Relaxed surfaces of LiAg6F12 (R-3)

Miller indices refer to the conventional cell with roughly a = 10.1 Å, c = 9.6 Å. A slab's termination, or an adsorbate's site, needn't be the most stable one. Unless it was free, the lattice is the bulk crystal's, which may come from another functional.

A (12-32) slab (24 Ag, 48 F and 4 Li atoms, net moment 16 μB), relaxed in r2SCAN with the first 34 atoms held:
76
Lattice="8.4614 0 0 -1.5412 11.7311 0 0 0 24.8482" pbc="T T F"
F 6.781 3.609 10.465
F 2.758 7.207 10.528
F 5.695 9.573 10.696
F 3.468 1.123 10.862
Ag 7.037 7.961 10.9
F 0.832 0.099 10.975
F -0.048 6.352 10.985
Li 1.148 10.973 11.093
F 3.886 3.862 11.201
F 3.006 10.115 11.211
Ag 5.262 2.254 11.286
F 0.37 9.091 11.324
F 6.604 0.642 11.49
F 1.08 3.008 11.658
F 5.518 6.605 11.721
Ag 7.65 4.732 12.096
Ag 1.806 7.767 12.324
Ag 4.721 10.016 12.524
Ag 0.418 1.319 12.752
F 1.009 11.177 13.127
F 6.988 3.044 13.191
F 1.464 5.41 13.359
F 6.158 8.691 13.524
F 4.183 2.189 13.647
Ag 2.807 3.798 13.562
F 3.521 7.667 13.637
Li 5.379 6.81 13.755
F 7.237 5.952 13.873
Ag -0.51 9.822 13.948
F 6.575 11.43 13.863
F 4.6 4.928 13.986
F 0.832 8.21 14.152
F 3.77 10.576 14.32
F 1.288 2.442 14.383
F -0.275 5.805 6.639
F 7.116 8.462 7.069
Ag 6.529 6.569 7.574
Ag 0.121 9.508 8.034
F 3.11 1.982 8.135
Ag 1.231 5.643 8.097
F 1.39 7.842 8.054
F -1.15 11.11 8.129
F 5.957 4.731 8.182
Ag 4.52 0.522 8.461
F 4.312 10.673 8.519
F 6.304 1.67 8.57
Li 7.102 3.372 8.657
F 0.555 3.645 8.689
F 3.047 4.916 8.802
F 5.057 7.328 8.872
F 1.542 10.715 8.918
Ag 3.436 8.89 9.371
Ag 7.611 0.049 9.648
Ag 2.065 2.546 9.836
Ag 4.474 5.605 10.148
Ag 3.595 0.447 14.701
Ag 6.004 3.506 15.012
Ag 0.457 6.003 15.2
Ag 3.091 8.893 15.477
F 4.985 7.067 15.93
F 5.021 1.136 16.046
F 1.47 10.455 15.977
F 7.513 2.407 16.159
Li 0.966 2.68 16.191
F 1.765 4.381 16.278
F 2.215 7.11 16.329
Ag 3.549 5.53 16.387
F 2.112 1.32 16.666
F 4.959 4.069 16.713
F -0.784 6.673 16.72
Ag 6.837 0.408 16.751
Ag 6.406 8.275 16.815
F 5.138 9.941 16.794
Ag -0.002 11.214 17.274
F -0.589 9.32 17.779
F 8.344 0.246 18.21

A (21-31) slab (24 Ag, 48 F and 4 Li atoms, net moment 18 μB), relaxed in r2SCAN with the first 31 atoms held:
76
Lattice="6.5052 0 0 -3.0069 13.284 0 0 0 26.5882" pbc="T T F"
Ag 2.373 7.8 11.087
Ag 2.519 3.79 11.18
F 4.711 3.865 11.285
Ag -1.178 5.937 11.263
Li 5.503 1.977 11.375
F 6.295 0.089 11.466
Ag 2.672 11.301 11.488
Ag 1.981 0.164 11.571
Ag -0.879 9.438 11.663
F 3.368 6.197 12.026
F 3.698 1.358 12.122
F 0.684 11.575 12.132
F 0.219 7.85 12.536
F 2.887 9.361 12.493
F -0.391 2.223 13.316
F 2.277 3.734 13.272
F 1.812 0.009 13.677
F -1.202 10.227 13.686
F -0.872 5.387 13.783
Ag 3.375 2.147 14.145
Ag 0.515 11.421 14.237
Ag 6.33 0.284 14.321
F 2.706 11.495 14.343
Li 3.498 9.608 14.433
Ag 3.674 5.647 14.545
F 4.29 7.72 14.524
Ag -0.023 7.794 14.629
Ag 0.123 3.784 14.721
F 4.37 0.544 15.084
F 1.686 5.922 15.189
F 1.693 8.989 15.18
F 1.583 0.157 7.128
F 2.558 12.028 7.345
F -0.085 7.961 7.463
Ag -1.967 11.515 7.592
F 0.294 3.882 7.795
Ag 1.616 9.473 7.896
F 3.903 9.554 7.869
F 0.041 11.169 7.992
Ag 1.031 13.03 8.321
Li 4.637 7.887 8.367
Ag 1.197 1.929 8.458
Ag 4.892 3.722 8.53
F 5.029 5.836 8.495
F 5.002 1.605 8.628
Ag 0.625 6.327 8.578
F 2.526 7.189 8.92
F 2.89 3.64 9.086
F 2.49 0.409 9.579
F -1.395 7.925 10.211
F 1.399 9.449 10.276
F 0.751 2.581 10.644
F 0.832 5.565 10.616
F -1.89 11.046 10.726
F 1.243 2.259 15.466
F 3.975 3.694 15.561
F 0.393 11.314 16.321
F 3.849 9.998 16.355
F -0.189 7.469 16.702
F -0.221 4.423 16.806
F -2.592 13.24 16.827
Ag 1.689 5.177 17.224
Li 4.702 3.295 17.303
F 3.665 5.885 17.338
Ag 1.474 9.777 17.281
F 3.331 1.777 17.368
Ag 4.443 7.915 17.53
Ag -1.753 11.416 17.586
Ag 1.258 1.762 17.821
Ag 4.399 0.047 17.853
F 5.742 1.941 18.202
F 2.549 8.323 18.288
F -0.857 9.626 18.285
F 2.302 11.571 18.392
F -0.571 12.792 18.643
F 1.807 3.654 18.664

A (10-11) slab (12 Ag, 24 F and 2 Li atoms, net moment 8 μB), relaxed in r2SCAN with the first 14 atoms held:
38
Lattice="6.5052 0 0 -1.0023 6.4275 0 0 0 26.7702" pbc="T T F"
F 5.722 2.272 11.834
Ag 4.623 4.084 11.822
F 3.628 5.94 11.759
F 1.885 3.622 12.515
Ag 1.669 5.806 12.553
F -0.319 5.741 13.25
F 3.288 1.212 13.52
Ag 5.48 1.227 13.648
F 4.301 3.815 13.976
Li 2.496 2.915 14.339
F 0.691 2.016 14.701
Ag -0.488 4.603 15.029
F 1.704 4.619 15.157
F 5.31 0.09 15.427
F 4.332 3.148 7.106
F -0.003 5.133 7.177
Ag -0.26 3.12 7.702
Li 3.259 4.051 8.271
F 1.702 2.958 8.411
F 6.272 1.105 8.561
Ag 0.587 6.414 8.722
F 2.574 5.7 8.812
F 4.117 3.419 9.847
Ag 4.483 1.102 9.909
F 2.199 1.083 10.54
F 0.284 4.756 10.539
Ag 1.385 3.018 10.555
Ag 2.421 6.239 16.508
F 5.761 3.329 16.645
F 2.448 2.048 16.66
Ag 0.262 1.46 17.036
F 0.082 6.03 17.571
F 4.716 1.117 17.918
Ag 3.645 2.911 18.138
F 2.439 4.657 18.232
Ag 0.453 4.27 18.679
F 1.105 2.425 19.17
F 5.03 3.915 19.33

A (10-10) slab (24 Ag, 48 F and 4 Li atoms, net moment 12 μB), relaxed in r2SCAN with the first 28 atoms held:
76
Lattice="9.3718 0 0 0 9.8831 0 0 0 25.7833" pbc="T T F"
Ag 9.351 4.085 10.928
Ag 6.227 2.434 11.049
F 8.871 2.073 11.384
F 1.997 8.173 11.386
Li 3.124 0 11.465
F 4.251 1.71 11.545
F 6.749 7.81 11.547
Ag 0.02 7.45 11.881
Ag 6.268 5.798 12.002
Ag 3.104 3.364 12.419
F 3.625 5.907 12.482
F 5.747 3.834 12.564
F 1.127 4.155 12.798
F 8.245 5.865 12.877
F 4.251 8.96 12.906
F 1.997 0.786 12.985
F 6.749 1.107 13.22
F 8.871 8.917 13.301
Ag 0.02 1.577 13.365
Ag 6.227 9.027 13.781
Ag 3.104 7.375 13.902
F 8.245 3.232 14.239
F 5.747 7.015 14.237
Li 0 4.942 14.318
F 3.625 2.869 14.4
F 1.127 6.651 14.398
Ag 6.268 2.508 14.734
Ag 3.144 0.856 14.855
F 1.141 9.041 7.267
F 3.685 1.106 7.594
F 6.098 9.114 7.611
Ag 5.817 1.309 7.775
F 7.862 1.459 7.988
Ag 0.048 7.259 8.236
F 5.245 3.293 8.406
Ag 2.846 9.058 8.381
F 2.471 6.941 8.588
F 0.88 2.905 8.681
F 7.247 6.6 8.718
Ag 3.084 2.806 8.85
Li 6.271 4.95 8.914
Ag 0.159 1.025 9.109
Ag 6.553 8.448 9.523
F 8.941 9.041 9.784
F 4.208 8.869 9.91
F 2.037 0.82 10.003
F 7.41 3.98 10.025
F 6.461 0.599 10.127
F 5.08 5.634 10.169
F 0.398 6.054 10.339
F 2.654 4.099 10.491
Ag 3.125 6.525 10.529
F 0.47 0.843 15.292
Ag -0.001 8.299 15.254
F 2.726 8.77 15.445
F 7.415 9.191 15.614
F 6.035 4.343 15.656
F 5.086 0.961 15.758
F 1.087 4.122 15.78
F 8.288 5.956 15.874
F 3.555 5.783 15.999
Ag 5.943 6.376 16.26
Ag 2.965 3.917 16.675
Ag 0.04 2.136 16.933
Li 6.225 9.875 16.87
F 2.244 2.036 17.103
F 5.248 8.225 17.065
F 0.653 7.884 17.196
F 7.251 1.648 17.377
Ag 0.278 5.767 17.403
Ag 3.076 7.565 17.547
F 4.633 3.482 17.795
Ag 6.679 3.632 18.008
F 8.81 3.836 18.189
F 6.398 5.71 18.172
F 1.983 5.784 18.517
